Relaxed crystal structures

ThMo2B6 (Immm), relaxed in r2SCAN:
{"group": "Immm", "cell": {"a": 6.935, "b": 8.609, "c": 3.202}, "sites": [["Th", "2a", 0, 0, 0], ["Mo", "4h", 0, 0.345, 0.5], ["B", "4f", 0.1587, 0.5, 0], ["B", "8n", 0.2391, 0.3063, 0]]}

ThZr2B6 (P6/mmm), relaxed in r2SCAN:
{"group": "P6/mmm", "cell": {"a": 3.209, "c": 11.418}, "sites": [["Th", "1a", 0, 0, 0], ["Zr", "2e", 0, 0, 0.3458], ["B", "4h", "1/3", "2/3", 0.1921], ["B", "2d", "1/3", "2/3", 0.5]]}

ThZrB4 (P6/mmm), relaxed in PBEsol:
{"group": "P6/mmm", "cell": {"a": 3.213, "c": 7.756}, "sites": [["Th", "1a", 0, 0, 0], ["Zr", "1b", 0, 0, 0.5], ["B", "4h", "1/3", "2/3", 0.2778]]}

ThScB4 (P6/mmm), relaxed in PBEsol:
{"group": "P6/mmm", "cell": {"a": 3.189, "c": 7.768}, "sites": [["Th", "1a", 0, 0, 0], ["Sc", "1b", 0, 0, 0.5], ["B", "4h", "1/3", "2/3", 0.279]]}

LuThB4 (P6/mmm), relaxed in PBEsol:
{"group": "P6/mmm", "cell": {"a": 3.238, "c": 7.913}, "sites": [["Th", "1a", 0, 0, 0], ["Lu", "1b", 0, 0, 0.5], ["B", "4h", "1/3", "2/3", 0.2709]]}

ThHf2B6 (P6/mmm), relaxed in r2SCAN:
{"group": "P6/mmm", "cell": {"a": 3.185, "c": 11.292}, "sites": [["Th", "1a", 0, 0, 0], ["Hf", "2e", 0, 0, 0.3472], ["B", "4h", "1/3", "2/3", 0.1951], ["B", "2d", "1/3", "2/3", 0.5]]}

ThNbB4 (P6/mmm), relaxed in PBEsol:
{"group": "P6/mmm", "cell": {"a": 3.158, "c": 7.545}, "sites": [["Th", "1a", 0, 0, 0], ["Nb", "1b", 0, 0, 0.5], ["B", "4h", "1/3", "2/3", 0.2833]]}

Th2Zr3B10 (P6/mmm), relaxed in r2SCAN:
{"group": "P6/mmm", "cell": {"a": 3.22, "c": 19.26}, "sites": [["Th", "2e", 0, 0, 0.1124], ["Zr", "2e", 0, 0, 0.3171], ["Zr", "1b", 0, 0, 0.5], ["B", "2c", "1/3", "2/3", 0], ["B", "4h", "1/3", "2/3", 0.2264], ["B", "4h", "1/3", "2/3", 0.4084]]}
